Relaxed structures from a DFT study of one Hf atom on free-standing graphene with a divacancy whose 4 rim atoms are replaced by N

They can include metastable forms and reference structures, such as a clean host or a free molecule. Learned potentials proposed many of the starting structures, and made any amorphous part.

A slab (C66HfN4, net moment 1 μB), relaxed in r2SCAN+rVV10:
71
Lattice="14.7285 0 0 -7.3642 12.7552 0 0 0 14" pbc="T T F"
C 9.22 0.346 6.54
C 6.746 0.356 6.521
C 4.306 1.793 6.532
C 6.764 1.77 6.513
C 9.237 1.761 6.54
C 3.087 2.519 6.538
C 5.534 2.484 6.505
C 8.001 2.472 6.518
C -1.819 3.894 6.55
C 0.636 3.934 6.536
C 3.081 3.924 6.491
C 5.534 3.901 6.486
C 7.995 3.887 6.511
C 10.458 3.874 6.538
C -0.603 4.627 6.53
C 1.856 4.631 6.491
C 4.31 4.614 6.471
C 6.762 4.599 6.493
C 9.223 4.589 6.521
C 11.674 4.597 6.53
C -3.067 6.022 6.518
C -0.618 6.036 6.502
C 1.838 6.041 6.47
C 4.297 6.022 6.465
C 6.752 6.011 6.498
C 9.213 6.011 6.521
C -1.852 6.744 6.51
C 0.609 6.745 6.483
C 3.065 6.733 6.465
C 5.523 6.715 6.487
C 7.979 6.719 6.522
C 10.428 6.734 6.524
C 3.051 8.142 6.487
C 5.505 8.124 6.52
C -4.313 8.159 6.538
C -1.862 8.166 6.515
C 0.6 8.157 6.491
C 4.281 8.831 6.52
C -3.096 8.881 6.539
C -0.634 8.868 6.509
C 1.827 8.854 6.498
C -0.639 10.284 6.521
C 1.827 10.271 6.522
C -1.876 10.995 6.538
C 0.597 10.986 6.522
C -1.859 12.41 6.533
C 0.615 12.4 6.526
C 11.695 0.299 6.625
C 4.279 0.373 6.552
C 11.731 1.73 6.61
C 1.872 1.82 6.603
C 0.638 2.533 6.603
C 10.48 2.452 6.561
C 12.953 2.476 6.615
C 7.964 8.128 6.553
C 6.726 8.821 6.567
C 9.18 8.862 6.566
C 4.274 10.237 6.567
C 6.724 10.223 6.628
C -5.591 10.28 6.625
C -3.119 10.304 6.561
C 5.489 10.936 6.628
C -4.369 11.026 6.61
C 3.055 10.963 6.555
C 3.082 12.383 6.568
C -4.335 12.457 6.616
N 1.868 0.44 6.698
N -0.556 1.839 6.698
N 7.918 10.917 6.708
N 5.493 12.317 6.709
Hf 0 0.002 7.535

A slab (C66N4), relaxed in r2SCAN+rVV10:
70
Lattice="14.7285 0 0 -7.3642 12.7552 0 0 0 14" pbc="T T F"
C 9.218 0.342 7.015
C 11.712 0.272 7.003
N 1.867 0.431 7.001
C 4.285 0.379 7.008
C 6.751 0.355 7.017
C 11.742 1.724 7.008
N -0.563 1.833 7
C 1.868 1.75 6.994
C 4.303 1.789 7
C 6.77 1.772 7.013
C 9.244 1.752 7.016
C 10.504 2.439 7.014
C 0.58 2.494 6.994
C 3.08 2.498 6.991
C 5.543 2.487 7.003
C 8.009 2.466 7.015
C 12.983 2.475 7.004
C -1.816 3.902 7.006
C 0.621 3.918 6.991
C 3.077 3.911 6.986
C 5.537 3.896 6.996
C 7.999 3.885 7.011
C 10.468 3.873 7.015
C -0.604 4.623 6.999
C 1.847 4.622 6.985
C 4.303 4.608 6.986
C 6.769 4.595 7
C 9.233 4.585 7.013
C 11.677 4.601 7.013
C -3.07 6.025 7.014
C -0.619 6.045 7.002
C 1.837 6.032 6.986
C 4.295 6.023 6.983
C 6.758 6.012 6.994
C 9.214 6.006 7.01
C 0.603 6.744 6.996
C 3.067 6.732 6.984
C 5.524 6.724 6.985
C 7.981 6.711 7.001
C 10.431 6.73 7.014
C -1.853 6.75 7.011
C 3.059 8.148 6.987
C 5.515 8.134 6.984
C 7.966 8.133 6.997
C -4.315 8.155 7.012
C -1.871 8.171 7.014
C 0.592 8.161 7.002
C 4.284 8.844 6.985
C 6.74 8.838 6.989
C -3.107 8.883 7.015
C -0.638 8.871 7.012
C 1.825 8.86 6.997
C 9.178 8.854 7.005
C -5.622 10.28 7.002
C -3.142 10.317 7.014
C -0.648 10.289 7.016
C 1.819 10.268 7.004
C 4.282 10.257 6.99
C 6.782 10.262 6.991
N 7.924 10.923 6.997
C -4.38 11.032 7.008
C -1.882 11.003 7.017
C 0.591 10.984 7.014
C 3.058 10.966 7
C 5.494 11.005 6.991
N 5.495 12.325 6.997
C -1.856 12.414 7.015
C 0.611 12.4 7.017
C 3.077 12.376 7.007
C -4.35 12.483 7.005
